Relaxed structures: amorphous SiO2/HfO2 with an oxide layer of 75% Ti and 25% Sc

Each slab has the added oxide between SiO2 below and HfO2 above. Learned potentials melted, quenched and relaxed it. DFT then relaxed only its middle, for up to 12 steps.

A slab (Hf24O111Sc2Si24Ti6), relaxed in r2SCAN:
167
Lattice="10.5 0 0 0 10.5 0 0 0 29" pbc="T T F"
O 1.498 8.148 5.265
O 4.139 8.991 5.394
O 9.318 9.075 5.367
O 6.758 9.815 5.634
O 3.448 6.298 5.684
Si 2.994 7.885 5.868
Si 0.307 8.926 6.056
O 0.81 10.486 6.159
Si 5.265 9.789 6.32
Si 8.231 9.89 6.293
O 5.073 0.924 6.495
O 8.931 0.849 6.684
O 4.364 3.748 6.725
O 0.397 2.699 6.937
Si 3.603 5.219 6.945
Si 0.012 1.104 7.047
Si 4.455 2.186 7.332
O 2.082 4.79 7.376
O 2.952 1.601 7.53
O 2.825 8.132 7.475
O 10.45 8.149 7.474
O 5.263 8.869 7.698
O 8.076 9.159 7.726
Si 1.056 3.74 8.045
O 4.382 6.175 8.053
O 8.307 6.559 8.145
Si 4.171 7.804 8.334
Si 9.045 8.014 8.304
O 0.596 0.721 8.545
O 5.297 2.321 8.731
O 6.665 4.502 8.846
Si 2.056 1.378 8.863
O 10.365 4.466 8.852
O 1.762 2.926 9.253
Si 7.542 5.787 9.378
Si 5.664 3.542 9.704
O 3.763 8.051 9.851
O 9.386 8.23 9.856
O 4.268 4.271 10.041
O 2.774 0.766 10.184
O 6.591 6.814 10.231
Si 9.84 4.258 10.353
O 9.206 2.781 10.471
O 8.623 5.311 10.501
O 9.043 0.237 10.647
O 6.209 3.022 11.116
Si 9.084 9.194 11.102
O 3 5.945 11.366
Si 3.518 7.495 11.351
Si 9.044 1.58 11.524
Si 3.621 4.41 11.518
O 0.494 4.467 11.471
Si 3.048 1.258 11.724
Si 6.552 7.55 11.694
O 7.625 8.772 11.692
O 2.956 2.905 11.857
O 4.979 7.816 12.015
O 2.373 8.353 12.108
O 10.343 9.144 12.107
O 4.424 0.665 12.331
O 7.714 1.585 12.411
O 4.759 4.645 12.641
O 1.947 0.407 12.663
O 10.193 1.755 12.657
Si 6.711 2.825 12.662
Si 1.295 9.365 12.742
Si 0.572 5.096 12.97
O 10.175 6.411 13.018
O 6.971 6.654 12.979
O 7.375 4.181 13.219
O 2.013 5.079 13.664
O 5.777 2.293 13.89
Ti 5.712 5.463 13.946
O 10.112 4.078 13.963
Sc 8.579 5.71 13.953
Ti 5.062 0.593 14.085
Si 10.155 2.418 14.134
O 1.073 9.31 14.358
O 6.466 10.114 14.507
O 4.477 6.665 14.626
O 3.736 9.623 14.724
O 1.017 2.002 14.868
O 8.873 2.045 15.034
Hf 2.098 0.428 15.251
O 7.067 5.624 15.306
O 4.653 4.315 15.39
Hf 2.875 5.465 15.44
O 3.92 1.452 15.547
O 9.118 8.879 15.555
O 9.976 6.452 15.748
O 2.2 7.367 15.793
Ti 3.941 8.238 15.869
Ti 0.227 8.295 16.003
Hf 7.292 9.413 16.232
O 5.847 8.014 16.262
Ti 4.833 2.865 16.52
O 1.498 4.441 16.459
Ti 10.395 5.071 16.832
Sc 5.957 6.063 16.838
O 1.151 10.183 16.764
Hf 8.183 2.028 16.873
O 6.582 0.636 17.106
O 6.586 3.428 17.17
O 3.967 5.989 17.275
O 9.011 0.322 17.524
O 9.447 3.569 17.472
O 3.71 9.042 17.491
O 3.915 3.42 17.844
O 0.095 8.251 17.898
O 7.43 8.736 18.212
O 7.298 5.842 18.341
O 0.264 5.582 18.527
Hf 0.237 10.388 18.628
O 0.686 1.765 18.823
O 7.715 2.034 19.047
Hf 7.218 3.953 19.141
Hf 7.349 0.096 19.209
Hf 3.735 5.271 19.18
Hf 0.299 3.569 19.353
O 5.095 6.986 19.423
Hf 3.754 8.551 19.365
O 2.494 6.913 19.472
Hf 0.446 7.315 19.654
Hf 7.177 7.388 19.656
O 1.775 9.363 19.799
O 2.085 4.242 19.904
O 5.447 4.32 19.902
O 5.61 9.574 19.901
O 9.115 9.934 19.923
O 9.016 4.198 20.002
O 9.047 7.202 20.111
O 0.273 0.535 21.535
O 3.758 0.528 21.529
O 7.278 0.53 21.534
O 0.275 5.784 21.53
O 3.775 5.78 21.533
O 7.256 5.783 21.535
O 0.269 3.261 21.732
O 3.768 3.251 21.716
O 7.263 3.257 21.722
O 0.273 8.507 21.722
O 3.771 8.503 21.724
O 7.275 8.507 21.732
Hf 2.021 4.375 22.013
Hf 5.513 4.377 22.017
Hf 9.016 4.372 22.015
Hf 2.022 9.625 22.015
Hf 5.521 9.618 22.014
Hf 9.025 9.626 22.021
Hf 0.27 1.789 23.119
Hf 3.765 1.788 23.111
Hf 7.266 1.791 23.113
Hf 0.273 7.041 23.113
Hf 3.77 7.037 23.117
Hf 7.27 7.036 23.119
O 2.017 0.497 23.491
O 5.516 0.496 23.477
O 9.023 0.498 23.492
O 2.023 2.939 23.541
O 5.513 2.937 23.541
O 9.012 2.938 23.541
O 2.023 5.747 23.485
O 5.516 5.745 23.495
O 9.018 5.747 23.481
O 2.021 8.189 23.543
O 5.52 8.187 23.544
O 9.025 8.187 23.544

A slab (Hf24O111Sc2Si24Ti6), relaxed in r2SCAN:
167
Lattice="10.5 0 0 0 10.5 0 0 0 29" pbc="T T F"
O 9.98 6.447 5.322
O 8.835 9.25 5.343
O 8.344 1.584 5.749
O 1.002 4.284 5.668
Si 9.176 7.733 5.96
O 4.013 0.08 6.123
O 3.7 4.014 6.085
O 8.813 4.104 6.063
O 5.351 8.254 6.116
O 2.123 1.965 6.189
Si 10.143 5.045 6.162
O 7.734 7.048 6.152
Si 8.335 0.041 6.271
O 6.27 3.27 6.334
Si 2.203 3.553 6.494
O 1.362 9.98 6.547
Si 7.845 2.907 6.585
O 6.756 10.362 6.611
O 5.545 5.747 6.704
Si 5.262 9.753 6.74
Si 2.582 0.539 6.776
Si 6.294 7.138 6.833
Si 5.084 4.227 6.902
O 10.095 8.07 7.257
O 9.394 0.018 7.527
Si 0.196 9.522 7.613
O 10.331 5.324 7.765
O 1.98 3.914 8.082
O 7.871 2.614 8.2
O 4.989 9.603 8.327
O 2.798 0.661 8.375
O 6.611 7.559 8.381
O 4.756 4.007 8.471
Si 0.583 4.335 8.811
O 10.26 2.956 8.984
O 0.914 9.46 9.061
Si 5.935 8.671 9.318
O 3.598 5.985 9.404
Si 8.766 2.623 9.526
Si 2.34 10.098 9.537
O 2.995 8.655 9.795
O 7.15 9.601 9.805
Si 4.093 4.466 9.862
O 0.814 5.252 10.166
O 8.613 1.214 10.284
O 2.99 3.309 10.341
Si 3.645 7.303 10.357
O 5.176 7.877 10.524
O 8.368 3.708 10.655
O 2.567 0.553 10.818
Si 7.932 10.424 10.918
O 5.015 4.66 11.165
Si 2.814 2.063 11.377
Si 1.318 5.93 11.569
O 2.747 6.74 11.592
O 9.105 9.627 11.72
O 6.86 0.049 12.179
O 4.254 2.097 12.197
O 0.321 7.033 12.243
O 1.484 2.251 12.283
Si 8.165 3.622 12.274
O 6.877 2.701 12.662
O 1.414 4.764 12.664
O 7.564 5.098 12.659
O 7.299 7.727 12.748
O 9.618 3.349 12.963
Sc 5.368 4.108 12.992
Ti 5.45 0.953 13.078
Si 0.754 3.384 13.191
Ti 8.271 9.187 13.252
Si 7.045 6.348 13.512
O 4.337 10.204 13.453
O 1.579 9.062 13.588
Si 0.61 7.775 13.669
O 5.488 6.084 13.918
O 9.616 8.229 14.175
O 8.353 10.443 14.611
O 1.227 3.236 14.712
O 4.442 3.198 14.671
Ti 2.956 9.559 14.71
O 1 6.799 14.918
O 6.086 1.083 14.977
O 7.622 6.432 15.028
O 3.764 7.886 15.017
O 6.963 3.905 15.083
O 6.35 8.971 15.237
O 2.912 0.747 15.618
Si 7.064 10.372 15.57
Hf 5.48 7.212 15.771
Ti 5.83 2.732 15.88
Hf 2.731 3.135 15.996
Sc 9.23 7.351 16.036
O 2.085 9.02 16.36
O 3.094 5.095 16.488
Ti 7.485 4.898 16.601
O 9.348 5.394 16.597
Hf 2.094 6.942 16.603
O 5.749 5.455 16.884
O 7.392 0.231 17.083
O 4.494 2.609 17.17
O 7.538 7.551 17.202
O 1.569 2.167 17.4
O 7.24 3.07 17.353
O 0.066 7.826 17.444
O 4.183 7.413 17.497
Hf 2.314 0.115 17.558
O 1.155 5.7 17.96
O 4.116 0.105 18.383
Ti 10.005 5.391 18.378
O 0.388 0.086 18.464
Hf 4.216 5.324 18.598
O 7.818 5.265 18.626
Hf 7.488 0.066 19.021
O 9.815 3.693 19.001
O 3.039 3.83 19.03
O 2.234 8.98 19.043
Hf 0.511 2.028 19.129
Hf 4.202 2.222 19.186
Hf 7.509 7.372 19.157
Hf 0.26 8.636 19.24
Hf 7.506 3.386 19.335
Hf 4.169 8.415 19.292
O 6.18 9.066 19.283
O 8.798 9.118 19.346
O 5.584 3.92 19.391
O 3.01 6.596 19.647
O 9.008 1.425 19.678
O 6.149 1.462 19.719
O 5.687 6.625 19.718
O 9.538 6.724 19.72
O 2.346 1.365 19.778
O 0.629 2.63 21.358
O 4.128 2.628 21.361
O 7.633 2.633 21.363
O 0.634 7.879 21.37
O 4.143 7.882 21.369
O 7.639 7.884 21.373
O 0.634 0.105 21.552
O 4.134 0.106 21.558
O 7.635 0.11 21.565
O 0.634 5.358 21.556
O 4.134 5.359 21.556
O 7.634 5.36 21.563
Hf 2.383 1.224 21.843
Hf 5.883 1.224 21.849
Hf 9.385 1.225 21.846
Hf 2.385 6.475 21.851
Hf 5.886 6.476 21.855
Hf 9.386 6.478 21.856
Hf 0.632 3.888 22.941
Hf 4.13 3.889 22.942
Hf 7.633 3.889 22.947
Hf 0.636 9.143 22.948
Hf 4.135 9.14 22.95
Hf 7.636 9.142 22.954
O 2.381 2.599 23.311
O 5.881 2.599 23.316
O 9.383 2.6 23.315
O 2.388 7.85 23.32
O 5.886 7.852 23.325
O 9.386 7.851 23.328
O 2.383 5.038 23.372
O 5.88 5.038 23.378
O 9.385 5.04 23.376
O 2.382 10.292 23.374
O 5.882 10.292 23.378
O 9.389 10.293 23.375

A slab (Hf24O111Sc2Si24Ti6), relaxed in r2SCAN:
167
Lattice="10.5 0 0 0 10.5 0 0 0 29" pbc="T T F"
O 6.786 10.088 5.332
O 9.535 0.22 5.537
O 4.285 0.281 5.525
O 1.712 0.873 5.46
O 4.627 8.132 5.591
O 4.343 5.45 5.838
O 7.779 2.079 5.891
O 3.583 2.873 5.884
O 2.183 6.984 5.906
Si 5.308 9.598 5.942
Si 8.001 0.454 6.07
Si 3.167 1.306 6.093
O 9.868 6.897 6.216
Si 0.483 0.132 6.272
Si 3.774 6.914 6.303
O 8.024 4.979 6.483
O 0.832 9.074 6.545
Si 4.42 4.039 6.666
Si 0.841 7.464 6.694
Si 7.532 3.424 6.815
O 5.934 3.531 6.873
Si 8.569 6.41 7.105
O 7.524 7.674 7.347
O 5.565 9.463 7.539
O 7.997 10.326 7.599
O 0.487 0.898 7.718
O 3.092 1.121 7.698
O 3.866 6.94 7.947
Si 7.041 9.083 8.101
O 8.294 2.97 8.166
O 3.903 4.361 8.181
O 1.005 6.893 8.218
O 9.058 6.115 8.616
Si 1.804 0.98 8.663
Si 3.947 5.738 9.054
Si 10.317 6.869 9.336
O 2.105 10.042 9.366
O 5.498 6.012 9.607
O 6.81 8.9 9.684
O 1.659 2.103 9.824
Si 8.038 2.993 9.777
O 10.061 8.392 9.833
O 6.634 3.74 10.054
O 3.024 5.551 10.337
O 9.303 3.745 10.427
Si 6.294 5.174 10.743
O 10.491 6.015 10.69
O 4.183 8.875 10.672
O 7.947 1.671 10.758
Si 2.761 9.649 10.797
Si 5.781 9.122 10.95
O 10.328 0.078 11.334
O 5.81 0.227 11.268
Si 9.304 5.102 11.313
O 7.75 5.716 11.281
Si 0.036 8.941 11.307
Si 2.209 2.031 11.356
O 1.645 8.699 11.507
O 2.888 0.577 11.595
O 3.271 3.212 11.614
Si 3.557 4.803 11.694
Si 6.977 1.056 11.95
O 5.164 4.983 11.904
O 6.371 8.322 12.203
O 1.012 2.274 12.484
O 9.66 8.286 12.471
Ti 9.765 1.161 12.655
O 8.077 0.155 12.785
O 9.715 4.751 12.807
O 2.693 5.499 12.825
O 6.399 2.118 13.028
Sc 7.954 8.425 13.373
O 0.144 0.526 14.049
O 8.76 2.475 14.087
Ti 1.6 2.217 14.434
Si 2.28 5.548 14.365
O 3.133 1.404 14.52
Si 7.102 2.503 14.465
Hf 8.825 4.683 14.536
O 8.464 6.663 14.451
O 1.115 6.633 14.609
O 1.834 4.014 14.788
O 6.956 4.096 14.78
O 3.602 6.084 15.173
O 8.811 9.101 15.23
Hf 10.051 7.263 15.604
O 3.214 9.12 15.569
O 6.665 1.649 15.744
Ti 10.029 10.316 15.745
Ti 3.012 0.297 16.09
O 1.181 1.396 16.075
O 9.993 5.186 16.067
O 0.652 8.991 16.108
Ti 3.932 7.52 16.21
O 5.631 8.426 16.183
O 4.389 0.648 17.176
O 9.732 0.342 17.49
O 2.489 7.235 17.528
Hf 6.147 1.792 17.722
O 4.927 3.522 17.687
O 4.891 6.647 17.678
O 10.322 7.012 17.675
O 10.112 3.292 17.763
O 7.423 3.506 17.766
O 7.455 6.938 17.781
Ti 6.275 8.538 17.846
O 2.088 3.431 17.861
Hf 0.673 5.003 17.895
O 7.022 10.28 17.87
O 2.083 10.447 17.879
Hf 0.834 1.73 18.186
Hf 6.157 5.118 18.186
Sc 1.043 8.65 18.166
O 4.74 8.822 18.967
Hf 3.583 3.429 19.243
Hf 3.608 0.014 19.277
Hf 8.752 3.366 19.29
Hf 3.55 6.899 19.28
Hf 8.833 7.033 19.279
Hf 8.604 10.433 19.257
O 4.747 1.672 19.436
O 9.896 5.184 19.401
O 9.917 8.82 19.37
O 9.925 1.609 19.642
O 7.391 1.7 19.607
O 4.723 5.151 19.647
O 2.136 5.355 19.568
O 2.206 1.692 19.75
O 7.434 8.624 19.745
O 7.426 5.186 19.76
O 2.295 8.64 19.778
O 3.328 3.446 21.39
O 8.579 3.442 21.386
O 3.329 6.945 21.389
O 8.578 6.941 21.387
O 3.328 10.443 21.389
O 8.577 10.441 21.387
O 0.8 3.442 21.585
O 6.051 3.441 21.584
O 0.8 6.944 21.584
O 6.049 6.941 21.582
O 0.8 10.444 21.585
O 6.049 10.442 21.582
Hf 1.912 1.693 21.873
Hf 7.162 1.692 21.869
Hf 1.913 5.195 21.873
Hf 7.163 5.192 21.869
Hf 1.914 8.694 21.872
Hf 7.162 8.692 21.87
Hf 4.577 3.442 22.974
Hf 9.825 3.441 22.973
Hf 4.576 6.941 22.973
Hf 9.825 6.941 22.972
Hf 4.577 10.441 22.974
Hf 9.827 10.441 22.974
O 3.279 1.695 23.347
O 8.528 1.695 23.344
O 3.279 5.199 23.349
O 8.529 5.194 23.345
O 3.279 8.695 23.348
O 8.529 8.693 23.345
O 0.471 1.691 23.397
O 5.721 1.692 23.395
O 0.47 5.192 23.395
O 5.721 5.191 23.395
O 0.471 8.692 23.397
O 5.722 8.691 23.393

A slab (Hf24O111Sc2Si24Ti6), relaxed in r2SCAN:
167
Lattice="10.5 0 0 0 10.5 0 0 0 29" pbc="T T F"
O 10.209 9.089 5.345
O 7.659 10.104 5.336
O 9.969 1.146 5.433
O 5.078 9.391 5.41
O 5.818 1.536 5.45
O 4.571 6.675 5.527
O 2.568 8.235 5.546
O 1.618 2.688 5.696
Si 6.171 0 5.911
O 4.926 4.071 5.897
O 2.42 5.132 5.937
Si 9.177 10.267 5.866
Si 4.148 8.184 6
O 7.561 3.459 6.085
Si 1.2 8.951 6.06
O 1.77 10.483 6.072
Si 0.911 1.338 6.202
Si 6.017 2.934 6.29
Si 4.015 5.354 6.315
Si 1.333 4.062 6.53
O 10.188 4.301 6.537
Si 8.727 3.839 7.174
O 0.701 8.116 7.364
O 6.209 0.022 7.542
O 9.097 10.41 7.506
O 4.386 8.223 7.622
O 0.667 1.459 7.801
O 5.759 2.565 7.86
O 4.184 5.686 7.923
O 8.077 5.046 8.036
O 8.884 2.545 8.148
O 1.819 3.884 8.052
Si 9.695 1.157 8.392
Si 5.887 1.155 8.651
Si 4.749 7.035 8.683
O 6.361 6.863 8.893
Si 0.97 7.788 8.898
O 4.327 1.111 9.215
O 1.607 6.176 9.235
Si 7.274 5.615 9.33
Si 2.316 4.618 9.409
O 10.069 7.757 9.646
O 1.877 8.939 9.627
O 6.935 1.006 9.819
O 9.486 0.688 9.921
O 6.345 4.428 9.944
O 2.266 3.065 10.162
O 3.707 4.978 10.201
O 4.313 7.416 10.194
O 7.907 9.007 10.202
Si 3.425 1.9 10.351
Si 8.067 0.092 10.501
O 8.188 6.269 10.508
Si 8.834 7.751 10.662
Si 5.012 4.253 10.842
O 2.658 0.666 11.053
O 4.634 2.716 11.146
Si 2.06 9.669 11.097
O 0.598 9.787 11.787
O 7.837 0.288 12.056
Ti 4.232 7.445 12.062
O 3.014 8.781 12.072
O 5.322 5.141 12.183
O 9.262 7.982 12.221
O 5.665 8.016 12.912
Si 10.28 9.046 12.965
O 3.357 6.321 13.488
Si 8.029 0.36 13.646
O 3.765 3.375 13.907
Ti 4.735 4.922 13.883
O 0.815 8.256 13.878
O 9.447 10.086 13.891
O 7.984 1.932 13.996
O 6.863 10.091 14.494
Ti 1.9 7.046 14.669
Ti 6.39 8.122 14.735
O 5.682 6.27 14.919
O 6.1 3.81 14.989
O 0.622 5.954 15.251
Si 3.364 2.955 15.432
O 1.754 2.819 15.457
Ti 7.74 2.943 15.483
O 9.64 3.071 15.717
O 5.216 8.738 15.802
O 7.955 7.731 15.894
Sc 9.279 6.16 15.972
O 2.612 7.891 16.033
O 3.983 1.599 16.094
Sc 5.549 0.165 16.21
O 3.746 4.385 16.22
O 7.162 1.58 16.545
Si 0.529 2.971 16.497
O 7.869 4.785 16.471
Hf 5.738 5.168 16.638
O 0.688 1.78 17.622
O 0.779 4.176 17.589
O 4.233 6.32 17.785
O 4.086 10.047 17.773
O 9.28 6.456 17.936
O 6.66 9.928 17.918
O 6.027 3.654 17.981
Hf 2.812 8.246 18.017
O 1.546 9.825 18.021
O 9.182 9.934 17.965
O 6.752 6.401 18.066
O 1.597 6.613 18.127
Hf 2.717 1.058 18.219
Hf 2.731 4.907 18.246
Hf 8.042 8.222 18.197
O 8.741 3.038 18.337
Hf 8.06 1.088 18.384
O 3.277 2.981 18.408
Ti 8.053 4.763 18.597
Hf 0.088 2.979 19.458
Hf 0.151 9.944 19.507
Hf 5.345 9.95 19.511
Hf 5.046 3.039 19.606
Hf 0.19 6.525 19.559
Hf 5.372 6.513 19.575
O 4.224 8.219 19.583
O 4.203 1.126 19.711
O 9.465 8.2 19.694
O 9.525 1.188 19.817
O 9.465 4.811 19.818
O 4.156 4.865 19.849
O 1.547 1.243 19.945
O 6.716 1.255 19.875
O 6.787 8.253 19.91
O 1.495 4.701 19.97
O 6.81 4.799 20.037
O 1.505 8.257 20.005
O 0.372 2.995 21.634
O 5.623 2.997 21.638
O 0.378 6.498 21.637
O 5.626 6.496 21.637
O 0.375 10 21.637
O 5.626 9.999 21.639
O 2.901 2.997 21.836
O 8.152 2.996 21.834
O 2.905 6.495 21.835
O 8.154 6.496 21.832
O 2.904 9.997 21.835
O 8.152 9.997 21.841
Hf 1.79 1.246 22.12
Hf 7.04 1.246 22.124
Hf 1.79 4.746 22.121
Hf 7.04 4.746 22.121
Hf 1.792 8.246 22.121
Hf 7.041 8.246 22.123
Hf 4.376 2.996 23.225
Hf 9.627 2.995 23.222
Hf 4.378 6.495 23.224
Hf 9.627 6.495 23.222
Hf 4.378 9.996 23.224
Hf 9.63 9.995 23.225
O 0.425 1.247 23.594
O 3.232 1.247 23.647
O 5.674 1.248 23.596
O 8.484 1.248 23.649
O 0.423 4.746 23.592
O 3.231 4.747 23.65
O 5.673 4.745 23.594
O 8.482 4.746 23.645
O 0.425 8.248 23.593
O 3.234 8.247 23.646
O 5.674 8.245 23.595
O 8.483 8.243 23.649

A slab (Hf24O111Sc2Si24Ti6), relaxed in r2SCAN:
167
Lattice="10.5 0 0 0 10.5 0 0 0 29" pbc="T T F"
O 7.376 3.233 5.105
O 6.539 0.26 5.513
Si 7.037 1.801 5.89
O 9.09 5.178 6.005
Si 7.638 4.477 6.146
O 6.461 5.6 6.059
O 8.537 1.467 6.418
O 4.227 7.091 6.519
O 10.352 9.984 6.475
O 5.668 2.308 6.63
O 6.605 8.215 6.578
O 0.634 2.072 6.698
O 10.481 7.232 6.733
Si 6.073 9.755 6.73
Si 5.798 6.813 6.888
O 4.453 9.65 6.867
Si 9.944 0.983 7.005
O 2.06 8.692 7
O 3.15 3.108 7.095
O 0.946 4.693 7.107
Si 10.15 5.696 7.131
Si 3.575 8.362 7.337
Si 0.469 8.68 7.25
Si 1.544 3.213 7.436
O 7.687 3.846 7.644
Si 4.573 2.698 7.756
O 6.627 10.364 8.145
O 5.784 6.479 8.495
O 9.738 0.863 8.605
O 9.519 5.755 8.624
O 4.537 1.378 8.712
O 5.279 3.87 8.671
O 0.088 8.867 8.832
O 3.736 7.984 8.926
O 1.504 2.949 9.024
Si 6.876 3.673 9.028
Si 5.978 0.838 9.277
O 6.979 2.114 9.487
Si 10.475 10.286 9.594
Si 4.922 7.176 9.703
O 1.522 0.319 9.763
O 7.56 4.643 10.095
Si 9.012 5.385 10.125
Si 1.631 1.87 10.222
O 5.897 8.137 10.578
O 5.726 0.219 10.7
O 4.275 6.17 10.781
O 10.109 4.465 10.851
O 9.659 10.03 10.944
O 0.275 2.001 11.101
O 8.758 6.617 11.144
O 2.892 2.207 11.177
Si 6.004 9.414 11.559
Si 10.418 3.322 11.955
Si 3.887 5.892 12.33
O 7.449 9.545 12.258
Si 9.068 9.71 12.399
O 3.833 4.298 12.53
Si 2.818 3.037 12.58
O 1.314 3.655 12.737
Si 8.872 6.816 12.743
O 4.816 9.441 12.669
O 2.488 6.594 12.781
O 9.179 2.95 12.906
O 9.538 8.257 12.922
O 4.987 6.532 13.348
O 9.541 0.285 13.525
O 9.736 5.662 13.502
O 7.485 6.674 13.567
O 3.165 2.072 13.826
Ti 8.703 1.815 14.299
O 7.172 0.977 14.355
Si 6.139 6.916 14.403
Ti 2.126 7.216 14.477
Ti 4.653 9.464 14.456
O 0.93 8.439 14.675
O 6.245 8.554 14.813
O 5.404 3.236 14.924
Si 9.317 4.978 14.933
O 3.521 8.274 15.014
O 8.101 3.917 15.112
O 0.093 3.99 15.208
Hf 4.056 2.069 15.571
O 5.121 0.28 15.662
O 5.935 6.169 15.817
O 2.091 5.991 15.889
Hf 7.342 10.169 15.944
O 9.223 6.181 16.034
Sc 0.425 9.802 15.991
O 9.042 1.089 16.067
O 8.944 8.922 16.109
O 2.073 0.456 16.203
Sc 6.429 4.181 16.23
Ti 1.315 4.364 16.426
O 2.536 3.046 16.533
Ti 8.798 7.478 17.285
O 4.853 3.131 17.497
O 6.999 8.402 17.469
O 0.577 8.154 17.563
O 0.283 2.817 17.765
O 3.874 8.21 17.823
O 7.22 0.463 17.858
O 7.399 2.992 17.875
O 0.738 5.369 17.889
O 3.925 5.654 17.932
O 7.407 5.866 17.942
O 0.195 0.245 17.952
Hf 1.947 1.444 17.951
Hf 5.579 6.92 18.114
O 4.008 0.817 18.159
Hf 9.085 1.658 18.184
Hf 2.214 6.902 18.157
Ti 5.724 1.812 18.518
O 9.013 8.272 19.091
O 2.303 3.07 19.324
Hf 3.957 4.234 19.375
Hf 7.584 4.443 19.424
Hf 0.346 9.307 19.371
Hf 7.31 9.456 19.382
Hf 3.88 9.573 19.355
Hf 0.42 4.151 19.461
O 2.114 8.285 19.64
O 5.645 8.288 19.64
O 2.056 0.27 19.746
O 9.169 3.017 19.677
O 9.029 0.283 19.818
O 5.693 5.565 19.802
O 5.698 0.309 19.877
O 5.631 2.976 19.864
O 9.265 5.5 19.887
O 2.226 5.588 19.875
O 0.416 4.4 21.512
O 3.91 4.4 21.511
O 7.413 4.405 21.506
O 0.411 9.651 21.509
O 3.919 9.652 21.507
O 7.409 9.653 21.51
O 0.412 1.676 21.709
O 3.916 1.676 21.703
O 7.413 1.681 21.694
O 0.415 6.925 21.705
O 3.913 6.928 21.701
O 7.412 6.928 21.702
Hf 2.163 0.563 21.992
Hf 5.665 0.56 21.992
Hf 9.161 0.563 21.993
Hf 2.164 5.811 21.997
Hf 5.662 5.812 21.992
Hf 9.163 5.814 21.992
Hf 0.413 3.149 23.097
Hf 3.915 3.145 23.094
Hf 7.413 3.147 23.088
Hf 0.413 8.397 23.093
Hf 3.914 8.397 23.092
Hf 7.412 8.398 23.093
O 2.165 1.998 23.52
O 5.668 1.996 23.517
O 9.158 1.999 23.52
O 2.163 4.439 23.471
O 5.662 4.438 23.462
O 9.161 4.441 23.464
O 2.165 7.249 23.52
O 5.662 7.247 23.519
O 9.163 7.249 23.518
O 2.163 9.69 23.461
O 5.662 9.689 23.468
O 9.158 9.69 23.465
